Relaxed structures from a DFT study of RuO4 adsorbed on α-cristobalite SiO2(101) with 4.9 single silanols per nm²

They can include metastable forms and reference structures, such as a clean host or a free molecule. Learned potentials proposed many of the starting structures, and made any amorphous part.

A slab (H16O68RuSi32), relaxed in r2SCAN+rVV10 with the first 40 atoms held:
117
Lattice="12.8567 0 0 -2.0524 12.6918 0 0 0 25" pbc="T T F"
H 7.08 2.814 5
H 3.353 5.987 5
H -0.375 9.16 5
H 8.755 12.333 5
H 1.73 0.184 5.474
H 10.859 3.357 5.474
H 7.132 6.53 5.474
H 3.405 9.703 5.474
O 5.86 1.102 6.332
O 2.133 4.275 6.332
O 11.262 7.448 6.332
O 7.535 10.621 6.332
Si 6.589 2.542 6.355
Si 2.862 5.715 6.355
Si -0.866 8.888 6.355
Si 8.264 12.061 6.355
Si 2.254 0.294 6.843
O 9.267 0.518 6.773
Si 11.383 3.467 6.843
O 5.539 3.691 6.773
Si 7.656 6.64 6.843
O 1.812 6.864 6.773
Si 3.929 9.813 6.843
O 10.941 10.037 6.773
O 0 2.816 6.898
O 9.129 5.989 6.898
O 5.402 9.162 6.898
O 1.675 12.335 6.898
Si 5.232 0.017 7.345
O 2.383 1.84 7.29
Si 1.505 3.19 7.345
O 11.512 5.013 7.29
Si 10.634 6.363 7.345
O 7.785 8.186 7.29
Si 6.907 9.536 7.345
O 4.058 11.358 7.29
O 7.806 2.577 7.414
O 4.078 5.75 7.414
O 0.351 8.923 7.414
O 9.48 12.096 7.414
Si 9.107 1.72 7.852
O 10.407 2.677 7.863
Si 5.377 4.891 7.852
O 6.679 5.848 7.863
Si 1.651 8.064 7.854
O 2.952 9.021 7.863
Si 10.781 11.238 7.853
O -0.775 12.195 7.863
O 5.245 0.66 8.822
O 1.526 3.842 8.818
O 10.653 7.008 8.822
O 6.898 10.175 8.827
O 5.189 4.301 9.344
O 8.937 1.149 9.355
O 1.458 7.489 9.351
O 10.594 10.67 9.355
O 0.033 2.203 10.217
Si 0.833 3.614 10.25
O 9.149 5.386 10.237
O 1.713 11.709 10.244
Si 4.554 0.432 10.255
Si 9.963 6.787 10.258
O 5.424 8.556 10.281
Si 6.225 9.962 10.277
O 3.54 1.649 10.571
O -0.178 4.829 10.571
O 8.966 8.016 10.576
O 5.236 11.194 10.614
Si 9.388 1.395 10.892
Si 5.645 4.535 10.881
Si 1.915 7.709 10.891
Si 11.051 10.902 10.893
O 10.852 0.782 11.196
O 9.508 2.966 11.233
O 7.116 3.931 11.156
O 5.761 6.107 11.217
O 3.38 7.095 11.159
O 2.03 9.279 11.248
O -0.341 10.292 11.169
O -1.683 12.475 11.239
O 5.708 0.465 11.388
Si 12.408 1.165 11.371
O 1.986 3.626 11.385
Si 8.659 4.333 11.375
O 11.114 6.793 11.395
Si 4.927 7.479 11.396
O 7.398 9.976 11.39
Si 1.212 10.662 11.385
Si 3.312 2.763 11.728
Si -0.416 5.932 11.736
Si 8.723 9.12 11.739
O 8.318 0.63 11.833
O 4.582 3.757 11.824
O 0.848 6.935 11.833
O 9.98 10.136 11.835
Si 4.992 12.325 11.752
O -0.173 1.87 12.819
O 8.899 5.009 12.838
O 1.463 11.339 12.846
O 5.149 8.092 12.881
H 0.739 1.806 13.14
O 2.953 2.026 13.137
O -0.761 5.183 13.141
H 9.803 4.951 13.178
H 6.061 8.142 13.195
O 8.4 8.379 13.152
H 2.361 11.264 13.195
O 4.635 11.663 13.193
H 3.361 1.171 13.314
H -0.382 4.309 13.285
H 8.758 7.494 13.285
H 5.311 11.124 13.617
O 7.383 11.26 14.1
O 10.076 1.245 14.233
O 10.015 12.053 14.21
Ru 8.458 12.395 14.742
O 8.411 12.329 16.421

A slab (H16O68RuSi32), relaxed in r2SCAN+rVV10 with the first 40 atoms held:
117
Lattice="12.8567 0 0 -2.0524 12.6918 0 0 0 25" pbc="T T F"
H 7.08 2.814 5
H 3.353 5.987 5
H -0.375 9.16 5
H 8.755 12.333 5
H 1.73 0.184 5.474
H 10.859 3.357 5.474
H 7.132 6.53 5.474
H 3.405 9.703 5.474
O 5.86 1.102 6.332
O 2.133 4.275 6.332
O 11.262 7.448 6.332
O 7.535 10.621 6.332
Si 6.589 2.542 6.355
Si 2.862 5.715 6.355
Si -0.866 8.888 6.355
Si 8.264 12.061 6.355
Si 2.254 0.294 6.843
O 9.267 0.518 6.773
Si 11.383 3.467 6.843
O 5.539 3.691 6.773
Si 7.656 6.64 6.843
O 1.812 6.864 6.773
Si 3.929 9.813 6.843
O 10.941 10.037 6.773
O 0 2.816 6.898
O 9.129 5.989 6.898
O 5.402 9.162 6.898
O 1.675 12.335 6.898
Si 5.232 0.017 7.345
O 2.383 1.84 7.29
Si 1.505 3.19 7.345
O 11.512 5.013 7.29
Si 10.634 6.363 7.345
O 7.785 8.186 7.29
Si 6.907 9.536 7.345
O 4.058 11.358 7.29
O 7.806 2.577 7.414
O 4.078 5.75 7.414
O 0.351 8.923 7.414
O 9.48 12.096 7.414
Si 9.106 1.719 7.853
O 10.407 2.676 7.863
Si 5.378 4.891 7.851
O 6.679 5.849 7.863
Si 1.651 8.064 7.85
O 2.953 9.02 7.863
Si 10.779 11.238 7.853
O -0.775 12.193 7.863
O 5.249 0.66 8.824
O 1.521 3.833 8.824
O 10.654 7.008 8.823
O 6.919 10.176 8.826
O 5.191 4.304 9.345
O 1.462 7.476 9.343
O 8.924 1.147 9.353
O 10.582 10.665 9.351
O 9.181 5.372 10.247
O 1.704 11.732 10.25
Si 4.566 0.441 10.266
O 0.056 2.196 10.259
Si 0.85 3.609 10.269
Si 9.977 6.781 10.265
O 5.456 8.552 10.279
Si 6.249 9.963 10.274
O 3.564 1.664 10.591
O -0.158 4.828 10.598
O 8.969 8 10.592
O 5.246 11.183 10.601
Si 9.392 1.376 10.888
Si 5.664 4.531 10.878
Si 1.933 7.723 10.873
Si 11.057 10.884 10.885
O 7.134 3.925 11.139
O 3.4 7.111 11.14
O -0.333 10.266 11.13
O 10.858 0.761 11.155
O 9.519 2.946 11.244
O 5.784 6.104 11.217
O 2.057 9.297 11.192
O -1.675 12.453 11.245
O 5.724 0.455 11.398
Si 12.407 1.139 11.387
O 2.009 3.637 11.399
Si 8.678 4.316 11.377
O 11.134 6.798 11.398
Si 4.949 7.472 11.379
O 7.412 9.982 11.4
Si 1.211 10.658 11.367
Si 3.334 2.777 11.749
Si -0.39 5.95 11.745
Si 8.733 9.115 11.746
O 8.324 0.614 11.835
O 4.611 3.764 11.835
O 0.873 6.959 11.831
O 10.003 10.111 11.84
Si 5.005 12.303 11.751
O 8.9 4.987 12.846
O 1.436 11.304 12.844
O -0.215 1.8 12.857
O 5.175 8.081 12.878
H 0.69 1.758 13.194
O 2.983 2.053 13.165
H 9.797 4.928 13.201
O -0.714 5.243 13.176
H 6.087 8.062 13.202
O 8.373 8.387 13.158
H 2.301 11.148 13.244
O 4.67 11.595 13.176
H 3.428 1.224 13.367
H -0.285 4.404 13.373
H 8.801 7.547 13.354
H 5.177 10.818 13.428
O 3.21 5.8 13.791
O 2.467 8.455 14.042
Ru 2.937 7.064 14.869
O 4.324 7.367 15.771
O 1.7 6.617 15.917

A slab (H16O68RuSi32), relaxed in r2SCAN+rVV10 with the first 40 atoms held:
117
Lattice="12.8567 0 0 -2.0524 12.6918 0 0 0 25" pbc="T T F"
H 7.08 2.814 5
H 3.353 5.987 5
H -0.375 9.16 5
H 8.755 12.333 5
H 1.73 0.184 5.474
H 10.859 3.357 5.474
H 7.132 6.53 5.474
H 3.405 9.703 5.474
O 5.86 1.102 6.332
O 2.133 4.275 6.332
O 11.262 7.448 6.332
O 7.535 10.621 6.332
Si 6.589 2.542 6.355
Si 2.862 5.715 6.355
Si -0.866 8.888 6.355
Si 8.264 12.061 6.355
Si 2.254 0.294 6.843
O 9.267 0.518 6.773
Si 11.383 3.467 6.843
O 5.539 3.691 6.773
Si 7.656 6.64 6.843
O 1.812 6.864 6.773
Si 3.929 9.813 6.843
O 10.941 10.037 6.773
O 0 2.816 6.898
O 9.129 5.989 6.898
O 5.402 9.162 6.898
O 1.675 12.335 6.898
Si 5.232 0.017 7.345
O 2.383 1.84 7.29
Si 1.505 3.19 7.345
O 11.512 5.013 7.29
Si 10.634 6.363 7.345
O 7.785 8.186 7.29
Si 6.907 9.536 7.345
O 4.058 11.358 7.29
O 7.806 2.577 7.414
O 4.078 5.75 7.414
O 0.351 8.923 7.414
O 9.48 12.096 7.414
Si 9.108 1.72 7.85
Si 1.65 8.064 7.85
O 10.408 2.678 7.862
Si 5.378 4.89 7.851
O 6.678 5.849 7.863
O 2.952 9.02 7.864
Si 10.777 11.238 7.851
O -0.775 12.19 7.864
O 5.253 0.642 8.833
O 1.529 3.834 8.824
O 10.662 7.013 8.82
O 6.914 10.172 8.829
O 8.936 1.148 9.349
O 5.195 4.297 9.342
O 1.457 7.472 9.34
O 10.553 10.665 9.344
O 9.186 5.372 10.229
Si 4.584 0.433 10.285
O 0.095 2.175 10.256
Si 0.869 3.597 10.272
Si 9.986 6.779 10.26
O 5.456 8.564 10.302
Si 6.256 9.972 10.285
O 1.699 11.737 10.284
O 3.593 1.669 10.6
O -0.152 4.805 10.605
O 8.976 7.993 10.593
O 5.267 11.2 10.621
Si 9.421 1.386 10.877
Si 5.68 4.53 10.87
Si 1.936 7.706 10.869
Si 11.06 10.863 10.869
O 10.884 0.762 11.14
O 7.15 3.919 11.127
O 3.404 7.09 11.121
O -0.333 10.221 11.052
O 9.55 2.957 11.226
O 5.802 6.106 11.194
O 2.059 9.278 11.206
O -1.655 12.427 11.248
O 5.74 0.444 11.417
Si 12.435 1.121 11.382
O 2.028 3.634 11.4
Si 8.692 4.316 11.362
O 11.143 6.784 11.393
Si 4.949 7.461 11.378
O 7.427 9.982 11.403
Si 1.198 10.632 11.36
Si -0.384 5.933 11.745
Si 8.742 9.106 11.749
O 8.353 0.642 11.831
Si 3.357 2.782 11.755
O 4.629 3.776 11.841
O 0.881 6.941 11.832
O 10.018 10.095 11.843
Si 5.038 12.323 11.774
O 8.911 4.992 12.83
O 1.381 11.268 12.845
O -0.19 1.783 12.853
O 5.145 8.03 12.894
H 0.715 1.738 13.191
O 3.01 2.06 13.173
H 9.809 4.935 13.184
O -0.712 5.229 13.177
H 6.055 8.056 13.221
O 8.384 8.377 13.161
O 4.769 11.652 13.225
H 8.78 7.516 13.333
H 3.486 1.253 13.393
H -0.298 4.38 13.365
H 1.948 10.777 13.447
H 5.441 11.074 13.59
O 3.159 5.917 13.847
O 2.471 8.596 14.082
Ru 2.958 7.206 14.909
O 4.381 7.496 15.756
O 1.757 6.798 16.012

A slab (H16O68RuSi32), relaxed in r2SCAN+rVV10 with the first 40 atoms held:
117
Lattice="12.8567 0 0 -2.0524 12.6918 0 0 0 25" pbc="T T F"
H 7.08 2.814 5
H 3.353 5.987 5
H -0.375 9.16 5
H 8.755 12.333 5
H 1.73 0.184 5.474
H 10.859 3.357 5.474
H 7.132 6.53 5.474
H 3.405 9.703 5.474
O 5.86 1.102 6.332
O 2.133 4.275 6.332
O 11.262 7.448 6.332
O 7.535 10.621 6.332
Si 6.589 2.542 6.355
Si 2.862 5.715 6.355
Si -0.866 8.888 6.355
Si 8.264 12.061 6.355
Si 2.254 0.294 6.843
O 9.267 0.518 6.773
Si 11.383 3.467 6.843
O 5.539 3.691 6.773
Si 7.656 6.64 6.843
O 1.812 6.864 6.773
Si 3.929 9.813 6.843
O 10.941 10.037 6.773
O 0 2.816 6.898
O 9.129 5.989 6.898
O 5.402 9.162 6.898
O 1.675 12.335 6.898
Si 5.232 0.017 7.345
O 2.383 1.84 7.29
Si 1.505 3.19 7.345
O 11.512 5.013 7.29
Si 10.634 6.363 7.345
O 7.785 8.186 7.29
Si 6.907 9.536 7.345
O 4.058 11.358 7.29
O 7.806 2.577 7.414
O 4.078 5.75 7.414
O 0.351 8.923 7.414
O 9.48 12.096 7.414
Si 10.775 11.237 7.849
Si 9.107 1.719 7.853
O 10.408 2.676 7.863
Si 5.379 4.894 7.853
O 6.681 5.848 7.863
Si 1.65 8.066 7.853
O 2.953 9.021 7.864
O -0.774 12.187 7.865
O 5.236 0.624 8.844
O 1.529 3.828 8.825
O 10.665 7.009 8.821
O 6.942 10.184 8.818
O 10.53 10.658 9.336
O 8.93 1.149 9.354
O 5.198 4.336 9.36
O 1.46 7.498 9.355
O 0.108 2.136 10.243
O 9.219 5.329 10.222
O 5.469 8.519 10.209
Si 4.593 0.407 10.309
Si 0.867 3.566 10.268
Si 9.995 6.75 10.258
Si 6.266 9.929 10.253
O 1.711 11.707 10.319
O 3.616 1.646 10.649
O -0.167 4.762 10.602
O 8.965 7.945 10.596
O 5.251 11.137 10.589
Si 9.413 1.359 10.888
Si 5.68 4.555 10.892
Si 1.93 7.691 10.893
Si 11.044 10.832 10.86
O -0.348 10.181 11.006
O 10.884 0.748 11.134
O 7.148 3.939 11.138
O 3.411 7.097 11.127
O 9.524 2.923 11.27
O 5.799 6.123 11.271
O 2.031 9.251 11.307
O -1.665 12.391 11.257
O 5.772 0.4 11.418
Si 12.438 1.093 11.378
O 2.026 3.608 11.393
Si 8.698 4.305 11.372
O 11.155 6.767 11.387
Si 4.953 7.493 11.36
O 7.419 9.934 11.385
Si 1.162 10.613 11.382
Si -0.389 5.893 11.743
Si 8.734 9.064 11.746
O 8.357 0.579 11.831
Si 3.363 2.783 11.777
O 4.628 3.789 11.848
O 0.89 6.879 11.832
O 10.009 10.055 11.834
Si 5.057 12.249 11.752
O -0.181 1.767 12.842
O 8.929 5.007 12.827
O 5.164 8.221 12.809
O 1.269 11.281 12.856
H 0.719 1.704 13.191
O 3.009 2.127 13.219
H 9.833 4.96 13.169
O -0.748 5.181 13.164
H 6.063 8.18 13.165
O 8.378 8.335 13.158
H 4.933 10.525 13.168
O 4.878 11.49 13.185
H -0.348 4.324 13.347
H 8.718 7.443 13.294
H 3.665 1.548 13.627
H 1.648 10.759 13.571
O 5.261 0.75 14.492
O 2.963 10.737 15.147
Ru 3.569 12.242 15.625
O 5.212 12.169 15.949
O 2.791 12.658 17.053
